Relaxed structures: R-3 MgPSe3(0001) on P63/mmc MoTe2(0001)

1 cell of MgPSe3(0001) on 3 of MoTe2(0001), with [11-20] along [1-100]; the film is strained by −3.9% and −3.9% in the plane and +2.7% along its normal. The learned potential PET-MAD placed the film on the substrate, for up to three pairs of terminations. DFT then relaxed up to 6 Å on each side of the interface, with the rest of the substrate held and the rest of the film rigid, and the same atoms of each slab alone.

The interface (6 Mg, 12 Mo, 6 P, 18 Se and 24 Te atoms), relaxed in r2SCAN+rVV10:
66
Lattice="0 6.1415 0 -5.3187 -3.0708 0 0 0 60.48" pbc="T T F"
Te -3.551 -2.047 7.519
Te -1.778 1.024 7.519
Te -0.005 4.094 7.519
Mo -1.78 -1.023 9.308
Mo -3.553 2.048 9.308
Mo -0.007 2.048 9.308
Te -3.552 -2.047 11.102
Te -1.779 1.024 11.102
Te -0.006 4.094 11.102
Te -1.773 -1.024 14.58
Te -3.546 2.047 14.58
Te 0 2.047 14.58
Mo -3.546 -2.047 16.375
Mo -1.773 1.024 16.375
Mo 0 4.094 16.375
Te -1.773 -1.024 18.171
Te -3.546 2.047 18.171
Te 0 2.047 18.171
Te -3.546 -2.047 21.7
Te -1.773 1.024 21.7
Te 0 4.094 21.7
Mo -1.773 -1.024 23.495
Mo -3.546 2.047 23.495
Mo 0 2.047 23.495
Te -3.546 -2.047 25.29
Te -1.773 1.024 25.29
Te 0 4.094 25.29
Te -5.29 -1.013 28.749
Te -3.518 2.057 28.749
Te -1.744 5.128 28.749
Mo -5.29 1.034 30.543
Mo -1.744 1.034 30.541
Mo -3.517 4.105 30.541
Te -5.289 -1.016 32.329
Te -3.514 2.059 32.329
Te -1.746 5.13 32.329
Se -5.268 -3.007 35.764
Se -3.461 0.016 35.765
Se -1.746 3.08 35.766
P -5.265 1.054 36.402
Mg -1.718 1.054 37.524
Mg -3.492 4.125 37.514
P -5.264 1.054 38.636
Se -5.257 -1.026 39.273
Se -1.749 -0.982 39.274
Se -3.466 2.1 39.273
Se -3.502 0.011 42.626
Se -5.225 3.103 42.626
Se -1.722 3.134 42.625
P -1.71 1.059 43.269
Mg -5.256 1.059 44.368
Mg -3.483 4.13 44.397
P -1.711 1.059 45.497
Se -5.238 -0.965 46.139
Se -3.514 2.088 46.14
Se -1.697 5.125 46.138
Se -5.286 -3.047 49.487
Se -3.492 0.072 49.487
Se -1.686 3.102 49.486
P -3.488 -2.006 50.133
Mg -5.262 1.066 51.244
Mg -1.716 1.066 51.235
P -3.489 -2.007 52.358
Se -5.29 -0.972 53.002
Se -1.69 -0.965 53.001
Se -3.484 2.056 53

The strained slab of R-3 MgPSe3(0001) alone (6 Mg, 6 P and 18 Se atoms), relaxed in r2SCAN+rVV10:
30
Lattice="0 6.1415 0 -5.3187 -3.0708 0 0 0 30.72" pbc="T T F"
Se -5.25 -3.002 6.737
Se -3.444 0.026 6.736
Se -1.725 3.09 6.737
P -5.246 1.061 7.375
Mg -1.701 1.062 8.496
Mg -3.474 4.133 8.485
P -5.247 1.063 9.61
Se -5.24 -1.017 10.247
Se -1.733 -0.974 10.248
Se -3.449 2.107 10.248
Se -3.496 0.016 13.604
Se -5.219 3.107 13.604
Se -1.716 3.139 13.603
P -1.704 1.063 14.248
Mg -5.25 1.064 15.346
Mg -3.476 -2.007 15.375
P -1.704 1.064 16.475
Se -5.231 -0.96 17.117
Se -3.507 2.093 17.118
Se -1.69 5.13 17.116
Se -5.279 -3.042 20.466
Se -3.486 0.076 20.465
Se -1.679 3.107 20.464
P -3.481 -2.001 21.111
Mg -5.255 1.07 22.222
Mg -1.71 1.07 22.213
P -3.482 -2.002 23.336
Se -5.283 -0.967 23.98
Se -1.684 -0.961 23.979
Se -3.477 2.061 23.978
